Relaxed point defects in NaAgLa4O8 (Pmna)

Each is one defect in a periodic cell, named by the atoms that it adds and removes. Nearby atoms may have rearranged, and its site needn't be the most stable one. Unless it was free, the lattice is the bulk crystal's, which may come from another functional.

Ag in place of one O atom (Ag9La32Na8O63, charge +3), loosely relaxed in r2SCAN:
112
Lattice="0 11.7423 0 12.4444 0 0 0 5.8712 -11.7352" pbc="T T T"
Ag 6.155 8.791 -11.725
La 4.373 11.748 -11.7
La 1.914 14.639 -11.727
Ag 6.272 14.654 -11.72
Ag 1.621 6.035 -11.382
O 6.198 10.331 -10.458
O 6.385 16.214 -10.487
O 0.091 7.532 -10.417
O 0.004 13.482 -10.386
O 9.376 7.281 -10.329
O 9.32 10.243 -10.305
O 9.338 13.167 -10.329
O 9.475 16.147 -10.346
O 5.971 7.525 -10.198
O 3.103 10.131 -10.214
O 3.13 13.16 -10.206
O 6.233 13.436 -10.162
O 3.177 16.338 -10.198
O 0.038 10.341 -10.088
O 0.115 16.308 -10.059
La 8.141 14.749 -8.887
Na 6.124 5.865 -8.785
La 10.61 5.896 -8.809
Ag 0.065 8.784 -8.828
La 8.165 8.793 -8.813
Na 6.373 11.766 -8.787
La 10.559 11.766 -8.831
Ag 0.021 14.705 -8.827
La 4.49 8.956 -8.679
La 1.872 11.725 -8.741
La 4.361 14.605 -8.678
La 1.803 5.694 -8.447
O 12.35 13.127 -7.603
O 6.259 4.127 -7.46
O 0.059 7.254 -7.536
O 3.2 7.354 -7.486
O 9.403 4.462 -7.387
O 9.413 7.388 -7.371
O 6.302 10.03 -7.433
O 9.348 10.321 -7.387
O 9.252 13.235 -7.407
O 0.072 10.045 -7.284
O 3.173 10.343 -7.277
O 0.109 4.21 -7.25
O 3.178 4.391 -7.189
O 3.023 13.238 -7.227
O 6.298 7.252 -7.08
O 6.067 13.105 -7.066
La 8.044 11.72 -5.956
Ag 6.217 2.944 -5.858
La 8.169 5.877 -5.893
La 1.914 8.775 -5.885
La 10.597 8.86 -5.887
Na 0.175 11.754 -5.889
La 10.542 14.614 -5.941
La 4.465 5.864 -5.817
Na 12.119 5.882 -5.821
Ag 6.258 8.814 -5.847
La 1.882 2.978 -5.708
La 4.312 11.788 -5.739
O 6.369 4.539 -4.668
O 6.183 10.385 -4.632
O 3.169 7.287 -4.45
O 0.036 7.614 -4.497
O 9.286 10.264 -4.463
O 9.233 13.185 -4.487
O 12.347 13.441 -4.496
O 9.44 4.383 -4.445
O 9.394 7.316 -4.434
O 3.04 10.226 -4.356
O 3.245 4.364 -4.308
O 6.253 7.597 -4.281
O 6.118 13.509 -4.257
O 0.129 4.492 -4.186
O 12.414 10.406 -4.159
O 3.034 13.165 -4.201
La 10.532 11.81 -3.089
La 8.087 3.005 -3.006
La 1.904 5.902 -2.966
La 4.368 8.809 -2.95
La 8.15 8.796 -2.975
Na 6.502 11.764 -2.974
Ag 12.411 2.939 -2.945
Na 6.186 5.87 -2.926
La 10.603 5.882 -2.946
Ag 0.025 8.842 -2.923
La 4.33 2.885 -2.804
La 1.8 11.661 -2.838
O 12.341 1.381 -1.688
O 0.023 7.281 -1.691
O 9.295 1.51 -1.527
O 6.214 4.175 -1.532
O 9.319 4.471 -1.507
O 3.132 7.365 -1.453
O 9.332 7.357 -1.51
O 6.26 10.08 -1.518
O 9.432 10.347 -1.509
O 12.407 4.222 -1.406
O 3.081 4.47 -1.427
O 3.194 10.28 -1.444
O 6.159 1.382 -1.268
O 0.125 10.067 -1.328
O 6.199 7.23 -1.211
O 2.998 1.425 -1.035
La 10.501 2.979 -0.073
La 10.589 8.728 -0.06
La 4.624 11.574 -0.108
La 8.167 11.71 -0.05
Na 11.481 11.688 -0.095
La 1.705 3.195 -0.049
La 8.072 5.863 -0.031
Na 12.339 5.918 -0.001

Ag in place of one O atom (Ag9La32Na8O63, charge +5), loosely relaxed in r2SCAN:
112
Lattice="0 11.7423 0 12.4444 0 0 0 5.8712 -11.7352" pbc="T T T"
La 4.424 11.748 -11.702
Na 12.18 11.791 -11.724
Ag 6.277 14.647 -11.715
Ag 1.376 5.933 -10.993
O 0.013 7.524 -10.559
O 9.306 7.282 -10.358
O 6.267 10.274 -10.418
O 0.038 13.561 -10.425
O 6.277 16.176 -10.434
O 9.442 16.155 -10.385
O 9.364 10.236 -10.331
O 9.362 13.162 -10.344
O 2.872 16.421 -10.293
O 5.86 7.478 -10.247
O 3.155 10.2 -10.202
O 3.168 13.204 -10.201
O 6.232 13.395 -10.186
O 0.087 10.325 -10.106
O 0.047 16.475 -10.027
Ag 0.063 8.757 -8.867
La 8.15 14.734 -8.887
Na 6.171 5.882 -8.78
La 10.541 5.936 -8.835
La 8.134 8.826 -8.84
La 1.914 11.728 -8.758
La 10.552 11.743 -8.836
Na 6.464 11.754 -8.798
Ag 0.105 14.747 -8.842
La 4.498 8.969 -8.657
La 4.432 14.502 -8.607
La 1.838 5.704 -8.187
O 12.37 13.156 -7.68
O 0.025 7.24 -7.558
O 6.34 4.194 -7.407
O 9.437 4.462 -7.411
O 3.213 7.355 -7.408
O 9.388 7.397 -7.381
O 6.281 10.086 -7.391
O 9.32 10.318 -7.408
O 9.254 13.222 -7.425
O 0.047 10.028 -7.345
O 3.151 10.346 -7.255
O 0.182 4.166 -7.198
O 3.297 4.358 -7.188
O 3.026 13.223 -7.179
O 6.065 13.168 -7.156
O 6.314 7.297 -7.125
La 10.577 14.606 -5.98
La 8.178 5.871 -5.92
Ag 6.275 8.819 -5.853
La 10.577 8.865 -5.9
La 8.037 11.73 -5.949
Na 0.212 11.76 -5.93
Ag 6.26 14.681 -5.879
La 4.536 5.923 -5.776
Na 11.99 5.866 -5.818
La 1.911 8.807 -5.827
La 4.314 11.786 -5.7
La 1.917 2.972 -5.647
O 6.352 4.442 -4.561
O 6.178 10.345 -4.585
O 9.482 4.398 -4.485
O 9.397 7.315 -4.457
O 0.019 7.594 -4.484
O 9.278 10.271 -4.487
O 9.273 13.202 -4.52
O 12.385 13.442 -4.528
O 3.271 4.434 -4.359
O 3.178 7.324 -4.436
O 6.189 13.413 -4.36
O 6.263 7.542 -4.335
O 3.036 10.26 -4.344
O 0.181 4.496 -4.206
O 12.44 10.397 -4.187
O 3.082 13.205 -4.047
La 8.156 3.019 -3.057
La 10.536 11.811 -3.142
Ag 12.412 2.948 -2.974
La 4.528 3.046 -2.977
La 1.929 5.891 -2.976
La 10.63 5.897 -2.97
La 4.414 8.818 -2.965
La 8.152 8.803 -2.987
Na 6.451 11.772 -2.951
Na 6.372 5.899 -2.914
Ag 0.032 8.844 -2.928
La 1.774 11.627 -2.797
O 12.28 1.384 -1.741
O 0.069 7.303 -1.665
O 9.227 1.479 -1.545
O 6.295 4.222 -1.493
O 3.158 4.382 -1.459
O 9.357 4.457 -1.545
O 3.192 7.316 -1.469
O 9.357 7.341 -1.531
O 6.311 10.097 -1.487
O 3.22 10.261 -1.48
O 9.453 10.348 -1.525
O 12.412 4.245 -1.439
O 5.892 1.436 -1.335
O 0.142 10.09 -1.338
O 6.246 7.252 -1.231
O 2.623 1.152 -0.366
Na 11.326 11.677 -0.228
La 10.482 2.951 -0.124
La 1.913 8.679 -0.108
La 10.574 8.721 -0.091
La 4.605 11.545 -0.076
La 8.121 11.67 -0.082
Ag 6.1 2.913 0.001
La 1.706 3.291 -0.012
La 8.098 5.838 -0.044

Ag in place of one O atom (Ag9La32Na8O63, charge -1), loosely relaxed in r2SCAN:
112
Lattice="0 11.7423 0 12.4444 0 0 0 5.8712 -11.7352" pbc="T T T"
Ag 6.225 8.81 -11.726
Na 12.334 11.835 -11.721
Ag 6.214 14.708 -11.73
La 10.477 9.147 -11.622
La 8.116 5.982 -11.534
La 8.109 11.947 -11.534
La 10.596 14.825 -11.532
Ag 11.429 6.417 -11.31
O 6.124 10.439 -10.565
O 6.075 16.341 -10.573
O 2.959 7.224 -10.496
O 3.076 10.198 -10.452
O 0.163 13.562 -10.489
O 3.024 16.057 -10.463
O 3.217 13.094 -10.433
O 9.58 7.32 -10.116
O 6.364 7.631 -10.096
O 9.198 10.317 -10.075
O 12.284 10.38 -10.102
O 9.468 13.195 -10.054
O 6.389 13.531 -10.104
O 12.321 16.503 -10.056
O 9.23 16.149 -10.028
Ag 12.413 8.675 -8.959
La 4.298 8.809 -8.965
La 1.861 11.756 -8.958
La 4.351 14.7 -8.964
La 1.877 5.826 -8.854
Na 6.265 5.847 -8.773
Na 6.245 11.73 -8.797
Ag 0.021 14.723 -8.815
La 8.134 8.77 -8.619
La 10.627 11.653 -8.591
La 8.167 14.597 -8.579
La 10.571 5.766 -8.464
O 0.129 7.029 -7.74
O 0.182 12.999 -7.637
O 6.123 4.085 -7.484
O 3.095 4.4 -7.465
O 3.188 7.344 -7.501
O 6.095 9.932 -7.521
O 3.07 10.294 -7.535
O 3.208 13.208 -7.526
O 9.235 10.334 -7.164
O 12.333 4.112 -7.115
O 9.254 4.42 -7.072
O 9.364 7.37 -7.139
O 9.484 13.229 -7.106
O 6.319 7.166 -7.021
O 12.284 9.976 -6.999
O 6.381 13.053 -7.039
La 1.804 8.795 -6.091
La 4.36 11.66 -6.058
La 4.329 5.819 -5.981
La 1.877 14.565 -6.037
Na 0.134 5.895 -5.859
Ag 6.209 8.799 -5.87
Ag 6.231 14.672 -5.858
Na 12.28 11.78 -5.821
La 8.076 5.938 -5.665
La 10.57 8.903 -5.7
La 8.144 11.832 -5.674
La 10.61 3.031 -5.618
O 6.096 4.542 -4.664
O 6.106 10.43 -4.705
O 3.02 4.341 -4.559
O 3.111 7.28 -4.574
O 0.058 7.677 -4.566
O 3.013 10.256 -4.598
O 3.224 13.144 -4.598
O 0.195 13.43 -4.471
O 9.255 4.404 -4.192
O 9.325 7.321 -4.199
O 6.288 7.647 -4.232
O 9.275 10.289 -4.186
O 9.421 13.195 -4.185
O 6.361 13.508 -4.232
O 12.273 4.615 -4.123
O 12.315 10.516 -4.003
La 1.868 11.831 -3.199
La 4.321 2.971 -3.1
La 1.849 5.9 -3.096
La 4.285 8.863 -3.12
Na 6.226 5.886 -2.91
Ag 0.013 8.845 -2.906
Na 6.262 11.741 -2.935
La 8.099 2.926 -2.779
Ag 12.426 2.932 -2.841
La 10.587 5.89 -2.807
La 8.116 8.799 -2.751
La 10.591 11.734 -2.705
O 0.185 7.199 -1.767
O 3.13 1.505 -1.651
O 3.243 7.322 -1.656
O 6.064 4.099 -1.62
O 3.037 4.431 -1.621
O 6.046 9.991 -1.625
O 2.987 10.347 -1.623
O 0.104 1.282 -1.371
O 9.362 1.61 -1.266
O 12.295 4.228 -1.26
O 9.21 4.582 -1.301
O 9.443 7.475 -1.267
O 9.246 10.409 -1.258
O 6.307 1.302 -1.154
O 6.368 7.216 -1.168
O 12.345 9.989 -1.248
La 1.865 2.979 -0.205
La 4.382 5.772 -0.16
La 1.926 8.592 -0.176
Na 1.35 11.429 -0.224
La 4.359 11.678 -0.176

Ag in place of one O atom (Ag9La32Na8O63, charge +2, atomic moments summing to 0.8 μB), loosely relaxed in r2SCAN:
112
Lattice="0 11.7423 0 12.4444 0 0 0 5.8712 -11.7352" pbc="T T T"
Ag 6.233 8.817 -11.725
La 10.495 9.07 -11.712
Na 12.437 11.804 -11.717
Ag 6.211 14.71 -11.729
La 8.087 5.932 -11.642
Ag 11.25 6.107 -11.553
La 8.068 11.859 -11.642
La 10.553 14.735 -11.649
O 6.164 10.413 -10.542
O 6.137 16.301 -10.533
O 2.867 7.245 -10.409
O 0.045 13.539 -10.396
O 3.047 16.09 -10.351
O 3.103 10.234 -10.342
O 3.133 13.122 -10.344
O 9.646 7.299 -10.241
O 9.243 10.294 -10.174
O 12.358 10.273 -10.162
O 9.376 13.183 -10.18
O 6.283 13.486 -10.154
O 6.314 7.611 -10.13
O 9.268 16.132 -10.142
O 12.395 16.448 -10.053
La 4.314 8.809 -8.877
La 1.879 11.741 -8.854
La 4.334 14.684 -8.875
Na 6.242 5.866 -8.771
Ag 12.412 8.757 -8.834
Na 6.226 11.737 -8.8
Ag 0.007 14.761 -8.829
La 1.895 5.815 -8.733
La 8.131 8.8 -8.7
La 10.575 11.733 -8.732
La 8.107 14.642 -8.693
La 10.554 5.782 -8.563
O 0.061 7.134 -7.647
O 0.076 13.168 -7.616
O 6.157 4.121 -7.457
O 6.181 9.96 -7.496
O 3.112 4.405 -7.357
O 3.166 7.356 -7.403
O 3.11 10.299 -7.425
O 3.132 13.218 -7.424
O 9.322 10.329 -7.26
O 12.395 4.193 -7.225
O 9.275 4.424 -7.177
O 9.351 7.378 -7.238
O 12.419 10.078 -7.172
O 9.407 13.234 -7.249
O 6.293 13.091 -7.07
O 6.279 7.193 -7.033
La 4.365 11.714 -5.955
Ag 6.225 2.936 -5.863
La 4.358 5.843 -5.902
La 1.888 8.793 -5.947
Ag 6.22 8.805 -5.868
Na 12.358 11.806 -5.863
La 1.889 14.642 -5.928
Na 0.049 5.881 -5.816
La 10.558 8.857 -5.767
La 8.105 11.788 -5.797
La 10.559 2.982 -5.746
La 8.082 5.919 -5.748
O 6.168 10.411 -4.684
O 6.167 4.521 -4.643
O 3.062 4.368 -4.455
O 3.125 7.302 -4.473
O 0.038 7.624 -4.487
O 3.066 10.258 -4.482
O 3.151 13.167 -4.505
O 0.059 13.393 -4.368
O 9.315 4.402 -4.283
O 9.349 7.33 -4.305
O 6.267 7.629 -4.257
O 9.306 10.272 -4.308
O 9.362 13.189 -4.329
O 6.287 13.487 -4.269
O 12.372 4.441 -4.142
O 12.367 10.424 -4.135
La 1.876 11.796 -3.097
La 4.347 2.962 -3.016
La 1.879 5.916 -3.007
La 4.33 8.854 -3.011
La 8.096 2.942 -2.868
Na 6.218 5.887 -2.912
La 10.575 5.909 -2.868
Ag 0.007 8.86 -2.904
La 10.566 11.747 -2.893
Na 6.254 11.755 -2.94
Ag 12.425 2.928 -2.84
La 8.099 8.816 -2.845
O 0.104 7.278 -1.695
O 3.123 1.51 -1.561
O 6.15 4.137 -1.582
O 3.18 7.364 -1.555
O 6.126 10.05 -1.571
O 3.09 4.469 -1.533
O 3.021 10.368 -1.512
O 0.081 1.405 -1.443
O 9.372 1.57 -1.387
O 12.381 4.242 -1.362
O 9.271 4.543 -1.387
O 9.383 7.435 -1.383
O 9.296 10.398 -1.362
O 12.391 10.086 -1.299
O 6.276 1.341 -1.176
O 6.293 7.263 -1.208
La 1.918 3.037 -0.137
La 4.382 5.845 -0.059
La 1.905 8.677 -0.087
Na 1.367 11.573 -0.114
La 4.373 11.713 -0.079

Ag in place of one O atom (Ag9La32Na8O63, charge +4, atomic moments summing to 0.9 μB), loosely relaxed in r2SCAN:
112
Lattice="0 11.7423 0 12.4444 0 0 0 5.8712 -11.7352" pbc="T T T"
Ag 6.115 8.782 -11.729
La 4.395 11.732 -11.692
Na 12.254 11.784 -11.731
Ag 6.284 14.649 -11.72
Ag 1.464 5.904 -11.201
O 0.012 7.554 -10.464
O 6.359 16.187 -10.454
O 6.24 10.283 -10.419
O 0.023 13.525 -10.413
O 9.473 16.156 -10.386
O 9.311 7.284 -10.349
O 9.346 10.241 -10.328
O 9.35 13.17 -10.347
O 5.844 7.484 -10.24
O 3.132 10.162 -10.194
O 3.153 13.171 -10.195
O 6.222 13.412 -10.18
O 3.064 16.355 -10.2
O 0.069 10.354 -10.077
O 0.091 16.408 -10.059
La 8.142 14.749 -8.897
Na 6.152 5.877 -8.788
La 10.582 5.933 -8.84
Ag 0.05 8.787 -8.835
La 8.144 8.823 -8.829
Na 6.414 11.765 -8.795
La 10.557 11.759 -8.841
Ag 0.067 14.737 -8.846
La 1.894 11.722 -8.745
La 4.492 8.964 -8.65
La 4.379 14.563 -8.64
La 1.82 5.711 -8.317
O 12.353 13.156 -7.648
O 0.026 7.252 -7.544
O 6.303 4.185 -7.42
O 9.423 4.472 -7.416
O 3.197 7.355 -7.427
O 9.397 7.395 -7.384
O 6.293 10.08 -7.398
O 9.332 10.322 -7.408
O 9.248 13.233 -7.426
O 0.066 10.048 -7.293
O 3.156 10.353 -7.252
O 0.159 4.193 -7.23
O 3.235 4.387 -7.177
O 3.014 13.241 -7.194
O 6.299 7.29 -7.12
O 6.054 13.158 -7.135
La 8.039 11.731 -5.957
La 10.564 14.613 -5.979
Ag 6.235 2.944 -5.875
La 8.166 5.874 -5.918
Ag 6.272 8.82 -5.854
La 10.593 8.863 -5.902
Na 0.212 11.772 -5.902
La 4.5 5.904 -5.789
Na 12.058 5.874 -5.82
La 1.911 8.8 -5.839
La 1.902 2.984 -5.674
La 4.306 11.797 -5.713
O 6.346 4.464 -4.583
O 6.193 10.356 -4.598
O 9.463 4.397 -4.481
O 9.391 7.318 -4.455
O 0.016 7.613 -4.49
O 9.291 10.277 -4.489
O 9.258 13.202 -4.516
O 12.36 13.458 -4.519
O 3.169 7.308 -4.427
O 3.261 4.412 -4.333
O 6.257 7.556 -4.324
O 3.055 10.247 -4.338
O 6.16 13.436 -4.337
O 0.164 4.5 -4.185
O 0.005 10.413 -4.161
O 3.066 13.195 -4.097
La 10.546 11.819 -3.134
Ag 12.41 2.944 -2.955
La 8.133 3.015 -3.044
La 1.92 5.887 -2.951
La 10.619 5.899 -2.97
La 4.401 8.799 -2.951
La 8.154 8.816 -2.994
Na 6.454 11.767 -2.96
La 4.46 2.994 -2.924
Na 6.329 5.89 -2.916
Ag 0.035 8.848 -2.921
La 1.805 11.636 -2.79
O 12.293 1.378 -1.716
O 0.044 7.288 -1.68
O 9.253 1.49 -1.546
O 6.277 4.211 -1.497
O 9.35 4.463 -1.539
O 9.338 7.348 -1.531
O 6.309 10.092 -1.5
O 3.221 10.231 -1.456
O 9.463 10.35 -1.53
O 12.424 4.223 -1.41
O 3.134 4.39 -1.439
O 3.165 7.318 -1.447
O 5.991 1.42 -1.321
O 0.155 10.075 -1.32
O 6.21 7.241 -1.224
O 2.746 1.211 -0.684
Na 11.366 11.667 -0.186
La 10.491 2.955 -0.102
La 10.59 8.717 -0.09
La 4.604 11.548 -0.072
La 8.136 11.676 -0.085
La 1.705 3.214 0
La 8.089 5.844 -0.046
La 1.924 8.699 -0.048

Ag in place of one Na atom (Ag9La32Na7O64, charge +2), relaxed in r2SCAN:
112
Lattice="0 11.7423 0 12.4444 0 0 0 5.8712 -11.7352" pbc="T T T"
La 4.351 5.874 -11.732
La 1.953 8.838 -11.733
La 1.957 14.65 -11.733
O 12.44 7.583 -10.584
O 6.229 10.38 -10.52
O 6.227 16.267 -10.536
O 0.002 13.516 -10.434
O 3.116 7.296 -10.255
O 9.32 7.294 -10.263
O 3.137 10.247 -10.262
O 9.315 10.245 -10.268
O 3.13 13.144 -10.268
O 9.318 13.144 -10.274
O 9.33 16.095 -10.255
O 6.218 7.598 -10.15
O 6.223 13.47 -10.161
O 3.12 16.096 -10.247
O 0.006 10.331 -10.036
O 0.004 16.466 -10.025
Ag 0 14.713 -8.86
La 1.943 5.867 -8.764
Na 6.226 5.868 -8.805
La 10.502 5.87 -8.772
Ag 0.002 8.747 -8.83
La 4.363 8.806 -8.795
La 8.081 8.808 -8.803
La 1.908 11.733 -8.814
Na 6.217 11.742 -8.81
La 10.539 11.732 -8.817
La 4.36 14.667 -8.789
La 8.087 14.669 -8.798
O 12.443 7.185 -7.609
O -0.001 13.145 -7.649
O 6.226 4.149 -7.447
O 6.225 10.028 -7.443
O 0.001 4.163 -7.265
O 3.133 4.449 -7.311
O 9.316 4.449 -7.319
O 3.129 7.378 -7.32
O 9.313 7.377 -7.328
O 0 9.976 -7.273
O 3.107 10.327 -7.334
O 9.338 10.325 -7.341
O 3.102 13.241 -7.339
O 9.338 13.24 -7.347
O 6.218 7.231 -7.088
O 6.217 13.107 -7.096
La 1.912 2.938 -5.865
La 8.073 5.869 -5.857
La 1.925 8.807 -5.868
Ag 6.221 8.806 -5.87
La 10.517 8.806 -5.873
La 4.37 11.744 -5.882
La 8.071 11.74 -5.891
Na 0.01 11.753 -5.898
Ag 6.221 14.678 -5.87
La 10.53 14.677 -5.873
La 4.372 5.873 -5.849
Na 12.437 5.862 -5.841
O 6.223 10.382 -4.653
O 6.226 4.506 -4.644
O 12.442 7.638 -4.467
O 12.441 13.451 -4.474
O 3.106 4.374 -4.391
O 9.341 4.372 -4.399
O 3.104 7.288 -4.398
O 9.336 7.286 -4.405
O 3.128 10.236 -4.412
O 9.314 10.235 -4.42
O 3.128 13.165 -4.42
O 9.31 13.164 -4.429
O 6.218 7.585 -4.297
O 6.216 13.464 -4.294
O 0.001 4.469 -4.091
O 0 10.429 -4.131
La 8.082 2.945 -2.95
La 1.942 11.745 -2.967
La 10.5 11.745 -2.976
Ag -0.001 2.901 -2.879
La 4.358 2.944 -2.941
La 1.905 5.88 -2.921
Na 6.227 5.87 -2.93
La 10.537 5.881 -2.927
La 4.363 8.806 -2.937
La 8.08 8.806 -2.944
Ag 12.442 8.867 -2.91
Na 6.218 11.744 -2.935
O 12.437 1.148 -1.714
O 12.44 7.283 -1.705
O 6.222 4.143 -1.578
O 6.227 10.015 -1.589
O 3.114 1.519 -1.482
O 9.323 1.516 -1.493
O 3.128 4.469 -1.465
O 9.315 4.468 -1.472
O 3.132 7.367 -1.472
O 9.309 7.366 -1.478
O 3.124 10.32 -1.476
O 9.327 10.317 -1.485
O -0.001 4.097 -1.306
O 6.216 1.344 -1.203
O 6.22 7.233 -1.22
O 0.005 10.03 -1.156
Ag 6.221 2.929 0.001
La 10.488 2.96 -0.008
La 4.387 5.872 -0.001
La 8.06 5.87 -0.003
Na 12.439 5.871 -0.003
Ag 6.223 8.812 -0.005
La 10.491 8.777 -0.006
Ag 0 11.742 -0.002
La 8.092 11.738 -0.006

Ag in place of one Na atom (Ag9La32Na7O64, charge +1, atomic moments summing to 0.9 μB), relaxed in r2SCAN:
112
Lattice="0 11.7423 0 12.4444 0 0 0 5.8712 -11.7352" pbc="T T T"
La 4.343 5.873 -11.733
La 1.928 8.828 -11.734
La 1.931 14.66 -11.732
O 12.441 7.614 -10.513
O 6.229 10.388 -10.527
O 6.226 16.271 -10.541
O 0 13.514 -10.425
O 3.117 7.293 -10.257
O 9.322 7.29 -10.265
O 3.128 10.241 -10.265
O 9.323 10.239 -10.272
O 3.124 13.147 -10.266
O 9.321 13.147 -10.273
O 3.118 16.098 -10.254
O 9.328 16.098 -10.262
O 6.221 13.475 -10.154
O 6.219 7.604 -10.147
O 0.003 10.378 -10.011
O 0.002 16.394 -9.994
La 1.917 5.871 -8.778
Na 6.224 5.868 -8.806
La 10.526 5.872 -8.784
Ag 0 8.779 -8.819
La 4.352 8.806 -8.797
La 8.093 8.808 -8.804
La 1.894 11.736 -8.808
Na 6.218 11.742 -8.809
La 10.551 11.738 -8.812
Ag 0 14.699 -8.83
La 4.349 14.671 -8.793
La 8.096 14.673 -8.801
O 12.442 7.195 -7.614
O 12.443 13.109 -7.635
O 6.226 4.145 -7.451
O 6.226 10.023 -7.447
O 3.125 4.456 -7.321
O 9.322 4.455 -7.328
O 3.122 7.38 -7.324
O 9.318 7.379 -7.331
O 3.111 10.329 -7.334
O 9.335 10.328 -7.341
O 3.107 13.246 -7.335
O 9.334 13.245 -7.343
O 0.002 4.138 -7.225
O 0 9.986 -7.237
O 6.218 7.229 -7.086
O 6.218 13.101 -7.089
La 1.901 2.938 -5.865
La 4.362 5.874 -5.856
La 8.083 5.871 -5.863
Na 12.442 5.869 -5.854
La 1.909 8.808 -5.867
Ag 6.222 8.806 -5.87
La 10.533 8.805 -5.873
Na 0.002 11.745 -5.884
La 4.361 11.743 -5.876
La 8.082 11.74 -5.885
Ag 6.221 14.678 -5.87
La 10.542 14.677 -5.872
O 6.226 4.512 -4.652
O 6.225 10.384 -4.655
O 12.442 7.629 -4.503
O 12.441 13.476 -4.514
O 3.111 4.369 -4.396
O 9.336 4.368 -4.403
O 3.107 7.285 -4.399
O 9.333 7.284 -4.405
O 3.124 10.234 -4.409
O 9.32 10.233 -4.416
O 3.121 13.157 -4.411
O 9.317 13.157 -4.418
O 6.218 7.589 -4.294
O 6.217 13.468 -4.289
O 0.002 4.506 -4.103
O 0.001 10.418 -4.125
La 1.917 11.741 -2.954
La 10.526 11.743 -2.962
Ag -0.001 2.915 -2.909
La 4.348 2.94 -2.938
La 8.094 2.942 -2.948
La 1.894 5.876 -2.925
Na 6.226 5.87 -2.932
La 10.55 5.877 -2.932
Ag -0.001 8.834 -2.92
La 4.351 8.804 -2.936
La 8.092 8.806 -2.943
Na 6.221 11.744 -2.934
O 12.44 1.219 -1.746
O 12.442 7.236 -1.729
O 6.224 4.137 -1.586
O 6.226 10.009 -1.593
O 3.114 1.516 -1.477
O 9.324 1.514 -1.486
O 3.125 4.466 -1.465
O 9.321 4.465 -1.474
O 3.125 7.373 -1.467
O 9.318 7.372 -1.474
O 3.122 10.322 -1.475
O 9.326 10.321 -1.482
O 0 4.099 -1.314
O 6.216 1.341 -1.199
O 6.22 7.225 -1.213
O 0.003 10 -1.226
Ag 0 0 -0.002
Ag 6.222 2.932 0.001
La 10.513 2.951 -0.008
La 4.371 5.872 0.001
La 8.076 5.869 -0.004
Na 12.44 5.871 -0.003
Ag 6.223 8.81 -0.005
La 10.514 8.787 -0.004
La 8.099 11.74 -0.006

La in place of one O atom (Ag8La33Na8O63, charge +3), loosely relaxed in r2SCAN:
112
Lattice="0 11.7423 0 12.4444 0 0 0 5.8712 -11.7352" pbc="T T T"
Na 0.001 11.791 -11.711
La 8.039 11.803 -11.673
La 10.541 14.729 -11.734
O 6.18 10.415 -10.581
O 6.15 16.313 -10.623
O 2.916 7.304 -10.376
O 12.384 10.011 -10.402
O 9.371 7.301 -10.349
O 3.075 10.285 -10.315
O 3.082 13.165 -10.317
O 9.35 13.185 -10.262
O 0.001 13.499 -10.346
O 3.089 16.093 -10.311
O 9.236 16.118 -10.29
O 6.185 7.642 -10.167
O 9.278 10.253 -10.242
O 6.226 13.506 -10.174
O 12.4 16.36 -10.054
La 10.476 5.82 -8.971
Na 6.163 5.876 -8.871
Ag 12.437 8.58 -8.921
La 4.285 8.83 -8.892
La 1.816 11.735 -8.859
La 1.926 5.814 -8.841
La 8.105 8.771 -8.802
Na 6.223 11.735 -8.829
La 10.555 11.682 -8.785
La 4.319 14.655 -8.841
La 8.073 14.656 -8.817
Ag 12.428 14.753 -8.795
O 12.369 13.192 -7.569
O 6.235 4.197 -7.461
O 0.14 7.048 -7.503
O 6.155 10.007 -7.494
O 3.173 7.341 -7.374
O 3.056 10.332 -7.415
O 3.026 13.218 -7.406
O 9.259 13.191 -7.365
O 3.124 4.468 -7.319
O 9.449 4.469 -7.308
O 9.526 7.346 -7.316
O 12.321 10.2 -7.262
O 9.207 10.347 -7.339
O 0.039 4.209 -7.17
O 6.374 7.224 -7.129
O 6.139 13.142 -7.142
La 1.836 8.884 -6.005
Ag 6.226 2.954 -5.906
Na 1.734 5.871 -5.889
La 4.523 5.885 -5.902
La 8.086 5.903 -5.859
La 11.372 5.922 -5.876
Ag 6.222 8.804 -5.919
La 10.565 9.145 -5.891
La 4.308 11.735 -5.94
Na 0.246 11.802 -5.869
La 7.959 11.779 -5.872
La 10.543 14.455 -5.92
La 1.907 14.634 -5.879
O 6.344 4.527 -4.675
O 6.082 10.367 -4.694
O 0.072 7.524 -4.576
O 3.15 4.418 -4.458
O 3.111 7.289 -4.51
O 9.521 7.275 -4.453
O 2.988 10.278 -4.484
O 3.097 13.155 -4.466
O 9.541 4.419 -4.432
O 6.285 7.552 -4.361
O 9.212 10.313 -4.391
O 9.287 13.167 -4.447
O 0.007 13.424 -4.445
O 0.124 4.561 -4.334
O 6.23 13.468 -4.343
O 12.312 10.362 -4.234
La 4.326 2.926 -2.969
La 8.092 3.001 -3.014
Ag 12.436 3.035 -2.985
Ag 12.434 8.819 -2.991
La 4.301 8.87 -3.039
La 1.83 11.782 -2.994
Na 6.248 11.753 -2.976
La 1.908 5.927 -2.902
Na 6.111 5.88 -2.929
La 8.099 8.793 -2.933
La 10.517 11.778 -2.915
La 10.563 5.899 -2.714
O 6.179 4.11 -1.652
O 0.055 7.303 -1.697
O 6.201 9.986 -1.673
O 3.028 1.531 -1.561
O 12.352 1.589 -1.575
O 9.241 1.547 -1.543
O 12.386 4.378 -1.54
O 3.102 4.485 -1.489
O 3.153 7.408 -1.527
O 12.389 10.083 -1.457
O 9.294 10.343 -1.477
O 3.053 10.353 -1.541
O 9.265 4.49 -1.433
O 9.344 7.404 -1.444
O 6.133 1.345 -1.232
O 6.265 7.22 -1.221
La 10.496 3.029 -0.063
La 1.846 3.072 -0.094
La 1.894 8.789 -0.066
Ag 6.2 8.829 -0.051
Na 0.25 11.755 -0.088
La 4.272 11.764 -0.078
La 8.019 11.773 -0.073
Ag 6.182 2.947 -0.041
La 4.363 5.905 -0.015
